Relaxed point defects in V3B2 (P4/mbm)

Each is one defect in a periodic cell, named by the atoms that it adds and removes. Nearby atoms may have rearranged, and its site needn't be the most stable one. Unless it was free, the lattice is the bulk crystal's, which may come from another functional.

One interstitial P atom (B32PV48), relaxed in r2SCAN with the lattice free:
81
Lattice="-5.7226 -5.7225 -6.0939 -5.7195 5.7195 -6.0939 5.7195 -5.7195 -6.0939" pbc="T T T"
V -2.82 -8.571 -15.186
B -3.445 -6.308 -15.155
V -5.708 -5.683 -15.186
B -5.058 -3.462 -15.229
V -1.795 -6.71 -13.694
V -3.847 -4.658 -13.694
V -6.707 -3.855 -13.721
V -4.669 -1.816 -13.715
V -2.823 -8.561 -12.194
B -0.604 -7.922 -12.194
B -3.46 -6.323 -12.194
V -5.698 -5.686 -12.193
B -2.189 -5.052 -12.193
B -5.058 -3.467 -12.193
V -8.562 -2.845 -12.193
V -2.82 -2.832 -12.193
B -6.329 -2.211 -12.193
B -0.634 -2.197 -12.193
B -9.283 -0.707 -12.193
B -3.447 -0.618 -12.193
V -0.992 -9.57 -10.666
V 1.047 -7.532 -10.672
V -1.795 -6.71 -10.693
V -3.847 -4.658 -10.693
V -6.707 -3.855 -10.666
V -4.669 -1.816 -10.672
V -3.836 1.031 -10.685
V -1 -3.863 -10.646
V -7.529 -1.047 -10.616
V -1.818 -0.986 -10.645
V -9.623 1.047 -10.616
V 1.051 -1.812 -10.321
V -2.82 -8.571 -9.201
B -0.599 -7.921 -9.158
B -3.445 -6.308 -9.232
V -5.708 -5.683 -9.201
B -2.194 -5.058 -9.174
B -5.058 -3.462 -9.158
B -5.068 2.207 -9.21
B 2.252 -6.331 -9.147
V 0.03 -5.704 -9.143
B 0.651 -3.512 -9.083
V -2.84 -2.833 -9.143
B -6.318 -2.202 -9.135
B -0.649 -2.212 -9.083
B -3.468 -0.611 -9.147
V -5.689 0.016 -9.15
B -7.914 0.662 -9.119
B -2.197 0.659 -9.147
V -4.669 3.907 -7.972
V -1.809 -6.767 -7.677
V -3.904 -4.672 -7.677
V 3.901 -6.705 -7.648
V 1.883 -4.688 -7.608
V -6.711 -3.85 -7.627
V -0.97 -3.834 -7.64
V -4.673 -1.812 -7.621
V 1.048 -1.816 -7.579
V -1.825 -0.98 -7.608
V -3.842 1.038 -7.648
V -6.719 1.857 -7.647
V -5.701 -5.705 -6.1
V 0.077 -5.725 -6.1
P -2.187 -5.051 -6.1
B 3.538 -5.062 -6.1
B -5.067 -3.473 -6.1
B 0.67 -3.478 -6.1
V -2.862 -2.786 -6.1
B -0.615 -2.193 -6.1
B -3.474 -0.59 -6.1
V -5.688 0.036 -6.1
B -2.198 0.675 -6.1
B -5.053 2.223 -6.1
B -4.712 3.864 -6.1
V -0.97 -3.834 -4.559
V 1.048 -1.816 -4.621
V -1.825 -0.98 -4.591
V -3.842 1.038 -4.551
V -2.84 -2.833 -3.056
B -0.649 -2.212 -3.116
B -2.197 0.659 -3.053
